Relaxed crystal structures

NbO (Fm-3m), no spin, relaxed in r2SCAN:
{"group": "Fm-3m", "cell": {"a": 4.451}, "sites": [["Nb", "4a", 0, 0, 0], ["O", "4b", 0.5, 0.5, 0.5]]}

NbB (Fm-3m), no spin, relaxed in r2SCAN:
{"group": "Fm-3m", "cell": {"a": 4.609}, "sites": [["Nb", "4a", 0, 0, 0], ["B", "4b", 0.5, 0.5, 0.5]]}

Ba2Nb5O9 (P4/mmm), relaxed in PBEsol:
{"group": "P4/mmm", "cell": {"a": 4.152, "c": 12.167}, "sites": [["Ba", "2g", 0, 0, 0.1678], ["Nb", "1c", 0.5, 0.5, 0], ["Nb", "2e", 0, 0.5, 0.5], ["Nb", "2h", 0.5, 0.5, 0.3359], ["O", "1b", 0, 0, 0.5], ["O", "2f", 0, 0.5, 0], ["O", "2h", 0.5, 0.5, 0.1617], ["O", "4i", 0, 0.5, 0.327]]}
